Relaxed structures: Al0.25Ga0.75As0.1875Sb0.8125/Al0.25Ga0.75Sb on GaSb(110)

Each layer is strained to the substrate's lattice, and an alloy is one quasirandom cell.

Bulk Al0.25Ga0.75As0.1875Sb0.8125, strained in its (110) plane (4 Al, 3 As, 12 Ga and 13 Sb atoms), relaxed in r2SCAN+rVV10:
32
Lattice="8.6394 0 0 0 12.218 0 0 0 8.4864" pbc="T T T"
Sb 2.125 4.603 1.1
Sb 6.513 4.587 1.094
Ga 4.34 6.104 1.081
Sb 2.13 10.7 1.094
Sb 6.509 10.691 1.083
Ga 4.329 12.18 1.077
Al 8.629 0.081 1.171
Ga 8.617 6.209 1.154
Sb 4.34 1.506 3.199
As 8.612 1.503 3.214
Al 2.045 2.939 3.202
Ga 6.569 2.969 3.187
Sb 4.339 7.666 3.201
As 8.608 7.667 3.2
Al 2.048 9.06 3.187
Ga 6.564 9.157 3.264
Ga 8.633 6.19 5.212
Ga 8.551 12.2 5.224
Sb 2.125 4.606 5.265
Sb 6.512 4.591 5.273
Ga 4.324 6.079 5.285
Sb 2.141 10.699 5.271
As 6.521 10.687 5.261
Ga 4.433 12.102 5.279
Ga 6.502 9.259 7.322
Sb 4.35 1.5 7.404
Sb 8.616 1.511 7.408
Al 2.146 3.055 7.408
Ga 6.5 3.073 7.423
Sb 4.341 7.669 7.406
Sb 8.625 7.678 7.41
Ga 2.149 9.184 7.422

A superlattice of the two layers (16 Al, 6 As, 48 Ga and 58 Sb atoms), relaxed in r2SCAN:
128
Lattice="8.6394 0 0 0 12.218 0 0 0 34.3192" pbc="T T T"
Sb 2.12 4.582 1.101
Sb 6.519 4.58 1.075
Ga 4.328 6.07 1.084
Sb 2.122 10.694 1.071
Sb 6.515 10.691 1.099
Ga 4.323 12.169 1.058
Al 8.634 0.089 1.163
Ga 8.629 6.194 1.166
Sb 4.339 1.493 3.185
As 8.608 1.491 3.214
Al 2.042 2.917 3.194
Ga 6.569 2.961 3.172
Sb 4.338 7.664 3.186
As 8.608 7.663 3.203
Al 2.045 9.057 3.173
Ga 6.565 9.158 3.272
Ga 8.634 6.181 5.208
Ga 8.549 12.188 5.222
Sb 2.126 4.596 5.25
Sb 6.51 4.583 5.261
Ga 4.323 6.075 5.27
Sb 2.141 10.69 5.262
As 6.519 10.679 5.27
Ga 4.433 12.094 5.27
Ga 6.501 9.247 7.323
Sb 4.347 1.493 7.397
Sb 8.618 1.505 7.399
Al 2.146 3.049 7.398
Ga 6.498 3.065 7.416
Sb 4.339 7.658 7.4
Sb 8.626 7.669 7.404
Ga 2.149 9.177 7.417
Al 8.63 0.073 9.645
Sb 2.126 4.592 9.578
Sb 6.512 4.579 9.575
Ga 4.339 6.096 9.563
Ga 8.619 6.197 9.628
Sb 2.13 10.692 9.577
Sb 6.509 10.685 9.563
Ga 4.329 12.175 9.559
Sb 4.338 1.498 11.686
As 8.613 1.498 11.681
Al 2.044 2.932 11.683
Ga 6.569 2.961 11.671
Sb 4.338 7.654 11.688
As 8.611 7.659 11.668
Al 2.048 9.053 11.671
Ga 6.564 9.147 11.737
Ga 8.635 6.187 13.68
As 6.526 10.679 13.731
Ga 8.55 12.197 13.687
Sb 2.12 4.592 13.754
Sb 6.518 4.58 13.763
Ga 4.324 6.06 13.772
Sb 2.136 10.691 13.76
Ga 4.434 12.084 13.763
Ga 6.494 9.252 15.789
Sb 4.352 1.49 15.882
Sb 8.614 1.498 15.871
Al 2.155 3.028 15.892
Ga 6.49 3.06 15.917
Sb 4.344 7.669 15.876
Sb 8.625 7.675 15.871
Ga 2.159 9.17 15.911
Sb 2.168 4.602 18.047
Ga 4.335 6.146 18.05
Ga 8.629 6.126 18.033
Sb 6.469 10.679 18.035
Ga 4.33 0.008 18.072
Sb 6.476 4.591 18.068
Sb 2.175 10.692 18.071
Al 8.635 12.209 18.061
Sb 0.005 1.529 20.235
Sb 4.319 1.525 20.241
Al 2.163 3.078 20.235
Al 6.48 3.063 20.245
Sb 4.326 7.628 20.242
Sb 8.635 7.629 20.221
Al 2.164 9.167 20.241
Ga 6.477 9.157 20.212
Ga 4.322 0.007 22.411
Ga 8.639 0.01 22.409
Sb 2.162 4.6 22.412
Sb 6.479 4.596 22.416
Ga 4.324 6.121 22.416
Ga 8.637 6.124 22.409
Sb 2.16 10.702 22.413
Sb 6.481 10.693 22.383
Sb 4.323 1.538 24.569
Sb 8.637 1.545 24.565
Ga 2.162 3.07 24.566
Ga 6.479 3.07 24.567
Sb 0 7.653 24.569
Sb 4.321 7.65 24.567
Ga 2.162 9.174 24.566
Ga 6.478 9.175 24.557
Ga 4.323 0.002 26.725
Al 8.638 0.01 26.739
Sb 2.158 4.595 26.728
Sb 6.481 4.592 26.727
Ga 4.323 6.121 26.725
Ga 8.636 6.125 26.731
Sb 2.165 10.695 26.724
Sb 6.475 10.686 26.731
Sb -0.001 1.521 28.931
Sb 4.32 1.518 28.896
Al 2.161 3.062 28.904
Al 6.478 3.062 28.904
Sb 4.326 7.636 28.899
Sb 8.631 7.635 28.915
Al 2.161 9.172 28.901
Ga 6.475 9.17 28.908
Ga 4.321 0.019 31.078
Ga 8.637 -0.001 31.105
Sb 2.167 4.603 31.07
Sb 6.471 4.599 31.072
Ga 4.322 6.136 31.075
Ga 8.635 6.116 31.093
Sb 2.166 10.702 31.075
Sb 6.472 10.693 31.084
Sb 4.317 1.541 33.247
Ga 2.151 3.089 33.233
Ga 6.486 3.075 33.225
Ga 2.152 9.179 33.231
Sb 0 1.55 33.253
Sb 0.002 7.644 33.26
Sb 4.315 7.636 33.253
Ga 6.484 9.166 33.25
